Relaxed structures: P21 Te2O5(001) on Pnma LaCrO3(110)

2 cells of Te2O5(001) on 1 of LaCrO3(110), with [100] along [001]; the film is strained by +2.6% and +1.2% in the plane and −2.1% along its normal. The learned potential PET-MAD placed the film on the substrate, for up to three pairs of terminations. DFT then relaxed up to 6 Å on each side of the interface, with the rest of the substrate held and the rest of the film rigid, and the same atoms of each slab alone.

The interface (18 Cr, 18 La, 114 O and 24 Te atoms), relaxed in r2SCAN+rVV10:
174
Lattice="5.5128 0 0 0 9.4778 0 0 0 57.6" pbc="T T F"
O 2.598 8.727 7.108
La 2.88 1.474 7.472
O 5.268 1.437 7.673
O 3.709 3.73 7.802
Cr 5.311 3.101 8.625
Cr 2.767 7.885 8.646
O 1.602 2.25 9.356
La 0.061 0.093 9.637
O 0.391 4.641 9.616
O 3.936 6.808 9.557
O 3.152 0.026 9.669
La 2.796 4.59 9.728
O 1.265 7.441 9.676
O 4.331 2.435 10.121
Cr 5.512 6.284 10.614
Cr 2.762 1.578 10.842
O 1.249 0.642 11.633
O 4.243 5.257 11.81
La 2.752 7.889 11.841
O 2.39 3.161 11.915
O 1.472 5.801 11.938
O 5.159 7.859 11.885
La 5.507 3.15 12.033
O 3.976 0.875 12.21
Cr 2.756 4.732 13.017
Cr 0 9.471 13.017
O 1.509 8.522 13.86
La 0.026 6.376 14.043
O 0.384 1.598 14.098
O 4.004 3.632 14.075
La 2.783 1.509 14.224
O 1.247 4.254 14.192
O 3.14 6.287 14.168
O 4.266 8.841 14.407
Cr 0 3.153 15.25
Cr 2.756 7.892 15.25
O 1.247 6.944 16.093
O 2.372 0.02 16.332
O 4.266 2.053 16.308
La 2.73 4.798 16.276
O 1.509 2.675 16.426
O 5.129 4.709 16.402
La 5.486 9.408 16.458
O 4.004 7.262 16.64
Cr 2.756 1.575 17.484
Cr 0 6.314 17.484
O 1.509 5.365 18.327
O 4.004 0.475 18.542
La 0.026 3.219 18.51
O 3.14 3.13 18.635
O 0.384 7.919 18.565
O 1.247 1.097 18.659
La 2.783 7.83 18.691
O 4.266 5.684 18.874
Cr 2.756 4.735 19.717
Cr 0 9.474 19.717
O 1.247 3.787 20.56
La 2.73 1.641 20.743
O 2.372 6.34 20.799
O 4.266 8.374 20.775
O 5.129 1.552 20.869
La 5.486 6.252 20.925
O 1.509 8.996 20.893
O 4.004 4.105 21.108
Cr 5.506 3.147 21.96
Cr 2.754 7.89 21.953
O 1.53 2.226 22.761
La 0.023 0.028 22.947
O 4.011 6.808 23.01
O 0.316 4.73 23.109
La 2.745 4.733 23.141
O 1.253 7.342 23.08
O 3.097 9.437 23.143
O 4.267 2.46 23.323
Cr 2.726 1.6 24.198
Cr 0 6.344 24.26
O 1.184 0.727 24.954
O 2.334 3.292 25.14
O 5.145 8.082 25.072
La 2.774 7.967 25.176
La 5.428 3.161 25.316
O 4.18 5.297 25.321
O 1.627 5.89 25.311
O 3.849 0.99 25.725
Cr 5.479 0.083 26.264
Cr 2.677 4.647 26.366
O 1.39 8.626 27.331
O 0.591 1.674 27.441
O 3.904 3.401 27.42
O 0.951 4.399 27.381
O 4.3 8.615 27.543
La 2.861 1.123 28.089
Te 5.507 3.369 28.623
Te 0.213 7.928 28.712
O 4.771 5.055 29.586
O 2.044 3.649 29.692
O 1.898 8.672 29.841
O 4.784 9.361 29.773
O 3.631 1.952 30.748
O 0.892 1.678 30.803
O 0.882 6.587 30.848
O 3.635 6.912 30.86
Te 4.853 5.5 31.398
Te 4.9 0.698 31.502
Te 2.117 3.09 31.465
Te 2.134 7.883 31.586
O 0.609 4.196 32.083
O 3.402 4.423 32.087
O 3.387 9.212 32.246
O 0.634 8.948 32.332
O 4.987 1.722 33.101
O 4.99 6.385 33.087
O 2.154 2.328 33.196
O 2.179 7.039 33.278
Te 0.791 1.369 34.457
Te 0.791 6.108 34.457
O 0.426 3.051 35.246
O 0.426 7.79 35.246
O 4.519 0.723 35.354
O 4.519 5.462 35.354
Te 4.226 3.782 36.134
Te 4.226 8.521 36.134
O 2.8 0.027 37.304
O 2.8 4.766 37.304
O 5.486 4.218 37.513
O 5.486 8.957 37.513
O 1.422 2.105 38.344
O 4.189 2.142 38.309
O 1.422 6.844 38.344
O 4.189 6.881 38.309
Te 2.789 0.883 38.947
Te 2.789 5.622 38.947
Te 0.068 3.245 39.155
Te 0.068 7.984 39.155
O 1.418 4.483 39.746
O 1.418 9.222 39.746
O 4.172 4.494 39.828
O 4.172 9.233 39.828
O 2.861 1.863 40.59
O 2.861 6.602 40.59
O 0.103 2.316 40.781
O 0.103 7.055 40.781
Te 4.18 1.369 41.928
Te 4.18 6.108 41.928
O 3.816 3.051 42.717
O 3.816 7.79 42.717
O 2.395 0.723 42.825
O 2.395 5.462 42.825
Te 2.103 3.782 43.605
Te 2.103 8.521 43.605
O 0.677 0.027 44.775
O 0.677 4.766 44.775
O 3.396 4.2 44.975
O 3.396 8.939 44.975
O 2.082 2.096 45.816
O 4.837 2.084 45.84
O 2.082 6.835 45.816
O 4.837 6.823 45.84
Te 0.688 0.838 46.476
Te 0.688 5.577 46.476
Te 3.471 3.23 46.63
Te 3.471 7.969 46.63
O 2.076 4.445 47.319
O 4.815 4.449 47.275
O 2.076 9.184 47.319
O 4.815 9.188 47.275
O 0.695 1.757 48.174
O 0.695 6.496 48.174
O 3.506 2.37 48.327
O 3.506 7.109 48.327
Te 2.116 1.621 49.513
Te 2.116 6.36 49.513
O 1.645 3.083 50.435
O 1.645 7.822 50.435

The strained slab of P21 Te2O5(001) alone (60 O and 24 Te atoms), relaxed in r2SCAN+rVV10:
84
Lattice="5.5128 0 0 0 9.4778 0 0 0 35.84" pbc="T T F"
O 1.27 0.838 6.609
O 1.269 5.577 6.609
Te 0.78 4.071 7.423
Te 0.781 8.81 7.423
O 4.91 4.723 8.653
O 4.91 9.462 8.653
O 2.191 4.11 8.763
O 2.192 8.849 8.764
O 0.798 2.079 9.64
O 0.797 6.818 9.641
O 3.562 2.052 9.695
O 3.562 6.791 9.695
Te 4.928 0.863 10.329
Te 4.928 5.601 10.329
Te 2.193 3.209 10.456
Te 2.193 7.948 10.457
O 3.576 4.426 11.098
O 0.814 4.472 11.127
O 0.814 9.211 11.126
O 3.577 9.166 11.098
O 5.012 1.81 11.982
O 5.012 6.549 11.982
O 2.186 2.388 12.146
O 2.187 7.126 12.146
Te 0.796 1.442 13.351
Te 0.796 6.181 13.351
O 0.431 3.125 14.14
O 0.431 7.864 14.14
O 4.524 0.796 14.248
O 4.524 5.535 14.248
Te 4.231 3.855 15.027
Te 4.231 8.594 15.027
O 2.806 0.1 16.198
O 2.806 4.839 16.198
O 5.491 4.292 16.406
O 5.491 9.031 16.406
O 1.427 2.179 17.238
O 4.194 2.216 17.202
O 1.427 6.918 17.238
O 4.194 6.955 17.202
Te 2.795 0.957 17.841
Te 2.795 5.696 17.841
Te 0.074 3.319 18.049
Te 0.074 8.058 18.049
O 1.423 4.557 18.64
O 1.423 9.296 18.64
O 4.177 4.567 18.722
O 4.177 9.306 18.722
O 2.866 1.937 19.484
O 2.866 6.676 19.484
O 0.108 2.39 19.674
O 0.108 7.129 19.674
Te 4.186 1.442 20.822
Te 4.186 6.181 20.822
O 3.821 3.125 21.611
O 3.821 7.864 21.611
O 2.401 0.796 21.719
O 2.401 5.535 21.719
Te 2.108 3.855 22.498
Te 2.108 8.594 22.498
O 0.682 0.1 23.669
O 0.682 4.839 23.669
O 3.401 4.274 23.869
O 3.401 9.013 23.869
O 2.087 2.17 24.709
O 4.842 2.158 24.734
O 2.087 6.909 24.709
O 4.842 6.897 24.734
Te 0.694 0.912 25.37
Te 0.694 5.651 25.37
Te 3.476 3.303 25.524
Te 3.476 8.042 25.524
O 2.082 4.518 26.212
O 4.82 4.522 26.169
O 2.082 9.257 26.212
O 4.82 9.261 26.169
O 0.7 1.831 27.068
O 0.7 6.57 27.068
O 3.511 2.443 27.22
O 3.511 7.182 27.22
Te 2.122 1.695 28.407
Te 2.122 6.434 28.407
O 1.651 3.157 29.329
O 1.651 7.896 29.329

The interface (18 Cr, 18 La, 114 O and 24 Te atoms), relaxed in r2SCAN+rVV10:
174
Lattice="5.5128 0 0 0 9.4778 0 0 0 57.6" pbc="T T F"
O 2.346 6.499 7.25
O 4.502 4.2 7.379
La 0.073 6.353 7.351
O 4.628 8.427 7.465
Cr 2.999 7.854 8.316
Cr 0 3.235 8.502
O 1.38 2.129 8.938
La 5.483 0.049 9.379
La 2.912 4.649 9.386
O 0.56 4.786 9.453
O 4.021 6.713 9.482
O 1.202 7.484 9.466
O 3.043 9.383 9.491
O 4.233 2.501 9.681
Cr 2.699 1.579 10.444
Cr 0.064 6.324 10.587
O 1.257 0.683 11.415
O 2.37 3.199 11.544
O 4.318 5.186 11.628
La 2.723 7.976 11.566
O 5.147 7.885 11.71
La 5.482 3.071 11.799
O 1.537 5.876 11.767
O 4.008 0.943 11.895
Cr 2.756 4.732 12.777
Cr 0 9.471 12.777
O 1.509 8.522 13.62
O 4.004 3.632 13.835
La 0.026 6.376 13.803
O 0.384 1.598 13.859
O 3.14 6.287 13.928
La 2.783 1.509 13.984
O 1.247 4.254 13.952
O 4.266 8.841 14.167
Cr 0 3.153 15.01
Cr 2.756 7.892 15.01
O 1.247 6.944 15.853
La 2.73 4.798 16.036
O 2.372 0.02 16.092
O 4.266 2.053 16.068
O 1.509 2.675 16.186
O 5.129 4.709 16.162
La 5.486 9.408 16.218
O 4.004 7.262 16.401
Cr 2.756 1.575 17.244
Cr 0 6.314 17.244
O 1.509 5.365 18.087
O 4.004 0.475 18.302
La 0.026 3.219 18.27
O 0.384 7.919 18.326
O 1.247 1.097 18.419
O 3.14 3.13 18.396
La 2.783 7.83 18.451
O 4.266 5.684 18.634
Cr 2.756 4.735 19.477
Cr 0 9.474 19.477
O 1.247 3.787 20.32
La 2.73 1.641 20.503
O 4.266 8.374 20.535
O 5.129 1.552 20.629
O 2.372 6.34 20.559
La 5.486 6.252 20.685
O 1.509 8.996 20.653
O 4.004 4.105 20.868
Cr 5.506 3.15 21.726
Cr 2.746 7.899 21.714
O 1.494 2.146 22.54
La 0.017 0.081 22.752
O 0.356 4.775 22.756
O 3.975 6.816 22.802
O 1.2 7.424 22.814
La 2.765 4.689 22.869
O 3.106 9.442 22.911
O 4.257 2.529 23.114
Cr 0.018 6.303 23.937
Cr 2.745 1.601 23.995
O 2.243 3.286 24.823
O 1.252 0.669 24.924
La 2.737 7.978 24.935
O 4.291 5.154 24.969
O 1.628 5.92 24.964
O 5.181 7.921 24.967
La 5.414 3.115 25.249
O 4.12 0.977 25.319
Cr 2.701 4.729 25.999
Cr 5.451 9.363 26.064
O 3.545 3.342 27.207
O 1.137 4.409 27.241
O 1.383 8.44 27.185
O 4.048 8.433 27.211
O 3.282 5.905 27.521
La 5.453 6.454 28.051
Te 2.765 9.087 28.445
Te 2.645 4.225 28.612
O 1.856 2.446 29.377
O 4.698 3.984 29.531
O 1.858 7.676 29.539
O 4.491 8.379 29.692
O 0.721 5.652 30.585
O 0.73 0.657 30.698
O 3.495 1.009 30.654
O 3.528 5.941 30.656
Te 1.949 2.067 31.205
Te 4.734 4.503 31.326
Te 1.992 6.907 31.32
Te 4.725 9.189 31.404
O 0.504 3.161 31.904
O 3.2 3.413 31.874
O 0.476 7.862 32.068
O 3.207 8.147 32.157
O 2.079 1.218 32.912
O 2.09 5.874 32.916
O 4.779 0.56 33.097
O 4.776 5.237 33.063
Te 3.391 1.493 34.283
Te 3.391 6.232 34.283
O 3.026 4.55 35.072
O 3.026 9.288 35.072
O 1.606 2.139 35.18
O 1.606 6.878 35.18
Te 1.313 3.819 35.959
Te 1.313 8.558 35.959
O 5.401 2.835 37.13
O 5.401 7.574 37.13
O 2.573 3.382 37.338
O 2.573 8.121 37.338
O 1.276 0.719 38.134
O 1.276 5.458 38.134
O 4.022 0.756 38.17
O 4.022 5.495 38.17
Te 5.389 1.979 38.773
Te 5.389 6.718 38.773
Te 2.668 4.355 38.98
Te 2.668 9.094 38.98
O 4.018 3.117 39.572
O 4.018 7.856 39.572
O 1.259 3.107 39.654
O 1.259 7.846 39.654
O 5.461 0.999 40.416
O 5.461 5.737 40.416
O 2.703 0.545 40.606
O 2.703 5.284 40.606
Te 1.268 1.493 41.754
Te 1.268 6.232 41.754
O 0.903 4.55 42.543
O 0.903 9.288 42.543
O 4.995 2.139 42.651
O 4.995 6.878 42.651
Te 4.703 3.819 43.43
Te 4.703 8.558 43.43
O 3.277 2.835 44.601
O 3.277 7.574 44.601
O 0.483 3.4 44.801
O 0.483 8.139 44.801
O 4.681 0.766 45.641
O 4.681 5.505 45.641
O 1.924 0.778 45.666
O 1.924 5.517 45.666
Te 3.288 2.023 46.302
Te 3.288 6.762 46.302
Te 0.558 4.371 46.456
Te 0.558 9.11 46.456
O 1.902 3.152 47.101
O 4.676 3.156 47.144
O 1.902 7.891 47.101
O 4.676 7.895 47.144
O 3.295 1.105 48
O 3.295 5.843 48
O 0.593 0.492 48.152
O 0.593 5.231 48.152
Te 4.716 1.24 49.339
Te 4.716 5.979 49.339
O 4.245 4.517 50.261
O 4.245 9.256 50.261

The interface (18 Cr, 18 La, 114 O and 24 Te atoms), relaxed in r2SCAN+rVV10:
174
Lattice="5.5128 0 0 0 9.4778 0 0 0 57.6" pbc="T T F"
O 5.158 1.884 7.256
O 1.845 8.998 7.338
La 2.89 1.682 7.387
O 1.99 3.786 7.514
Cr 0.339 3.214 8.312
Cr 2.73 7.965 8.51
O 4.008 6.803 9.138
La 0.161 0.02 9.341
O 1.363 2.031 9.413
O 0.274 4.64 9.535
O 3.312 9.474 9.531
O 4.04 2.635 9.608
La 2.768 4.699 9.561
O 1.342 7.364 9.617
Cr 5.486 6.314 10.468
Cr 2.794 1.577 10.656
O 1.355 0.509 11.478
O 4.216 5.302 11.622
La 5.474 3.14 11.715
O 2.365 3.168 11.719
La 2.735 7.897 11.694
O 5.128 7.869 11.679
O 1.461 5.786 11.762
O 4.093 1.014 11.972
Cr 2.756 4.732 12.819
Cr 0 9.471 12.819
O 1.509 8.522 13.662
La 0.026 6.376 13.845
O 0.384 1.598 13.9
O 4.004 3.632 13.877
La 2.783 1.509 14.026
O 1.247 4.254 13.994
O 3.14 6.287 13.97
O 4.266 8.841 14.209
Cr 0 3.153 15.052
Cr 2.756 7.892 15.052
O 1.247 6.944 15.895
O 2.372 0.02 16.134
O 4.266 2.053 16.11
La 2.73 4.798 16.078
O 1.509 2.675 16.228
O 5.129 4.709 16.204
La 5.486 9.408 16.26
O 4.004 7.262 16.443
Cr 2.756 1.575 17.286
Cr 0 6.314 17.286
O 1.509 5.365 18.129
O 4.004 0.475 18.344
La 0.026 3.219 18.312
O 3.14 3.13 18.437
O 0.384 7.919 18.367
O 1.247 1.097 18.461
La 2.783 7.83 18.493
O 4.266 5.684 18.676
Cr 2.756 4.735 19.519
Cr 0 9.474 19.519
O 1.247 3.787 20.362
La 2.73 1.641 20.545
O 2.372 6.34 20.601
O 4.266 8.374 20.577
O 5.129 1.552 20.671
La 5.486 6.252 20.727
O 1.509 8.996 20.695
O 4.004 4.105 20.91
Cr 5.503 3.146 21.754
Cr 2.765 7.892 21.768
O 1.483 2.191 22.602
O 4.05 6.761 22.732
La 0.021 0.021 22.766
O 0.341 4.721 22.915
La 2.754 4.733 22.918
O 1.283 7.357 22.938
O 3.117 9.436 22.943
O 4.237 2.501 23.089
Cr 2.76 1.585 23.984
Cr 5.486 6.35 24.032
O 1.277 0.615 24.847
O 4.984 8.067 24.813
O 2.389 3.26 24.963
La 5.475 3.142 25.095
O 4.174 5.308 25.058
La 2.649 7.995 25.123
O 1.557 5.841 25.18
O 4.004 1.191 25.444
Cr 2.746 4.68 26.107
Cr 5.394 9.465 26.053
O 1.298 3.795 27.209
O 0.942 8.137 27.166
O 4.133 3.689 27.254
O 3.98 8.953 27.359
O 0.544 1.204 27.482
La 2.826 1.644 27.811
Te 0.046 4.285 28.551
Te 0.018 8.89 28.652
O 4.718 7.152 29.427
O 4.68 2.784 29.536
O 2.015 8.519 29.591
O 1.79 3.57 29.68
O 3.607 0.734 30.62
O 0.891 1.101 30.699
O 3.608 5.284 30.712
O 0.86 5.689 30.704
Te 4.836 2.041 31.328
Te 4.802 6.716 31.251
Te 2.065 4.345 31.412
Te 2.079 9.123 31.354
O 0.526 8.057 31.946
O 3.291 2.974 32.048
O 3.334 7.761 31.96
O 0.517 3.324 32.137
O 4.951 5.835 32.94
O 4.949 1.046 32.95
O 2.121 0.394 33.086
O 2.121 5.164 33.12
Te 0.745 1.388 34.309
Te 0.745 6.127 34.309
O 0.38 4.445 35.098
O 0.38 9.184 35.098
O 4.473 2.034 35.206
O 4.473 6.773 35.206
Te 4.18 3.714 35.985
Te 4.18 8.453 35.985
O 2.754 2.73 37.156
O 2.754 7.469 37.156
O 5.44 3.278 37.364
O 5.44 8.017 37.364
O 4.143 0.615 38.16
O 1.376 0.652 38.196
O 1.376 5.391 38.196
O 4.143 5.354 38.16
Te 2.743 1.874 38.799
Te 2.743 6.613 38.799
Te 0.022 4.25 39.006
Te 0.022 8.989 39.006
O 1.372 3.013 39.598
O 1.372 7.752 39.598
O 4.126 3.002 39.68
O 4.126 7.741 39.68
O 2.815 0.894 40.442
O 2.815 5.633 40.442
O 0.057 0.441 40.632
O 0.057 5.179 40.632
Te 4.134 1.388 41.78
Te 4.134 6.127 41.78
O 3.769 4.445 42.569
O 3.769 9.184 42.569
O 2.349 2.034 42.677
O 2.349 6.773 42.677
Te 2.057 3.714 43.456
Te 2.057 8.453 43.456
O 0.631 2.73 44.627
O 0.631 7.469 44.627
O 3.349 3.296 44.827
O 3.349 8.035 44.827
O 2.035 0.661 45.667
O 4.791 0.673 45.692
O 2.035 5.4 45.667
O 4.791 5.412 45.692
Te 0.642 1.919 46.328
Te 0.642 6.657 46.328
Te 3.425 4.266 46.482
Te 3.425 9.005 46.482
O 4.769 3.047 47.127
O 4.769 7.786 47.127
O 2.03 3.051 47.17
O 2.03 7.79 47.17
O 0.649 1 48.026
O 0.649 5.739 48.026
O 3.46 0.387 48.178
O 3.46 5.126 48.178
Te 2.07 1.136 49.365
Te 2.07 5.875 49.365
O 1.599 4.413 50.286
O 1.599 9.152 50.286
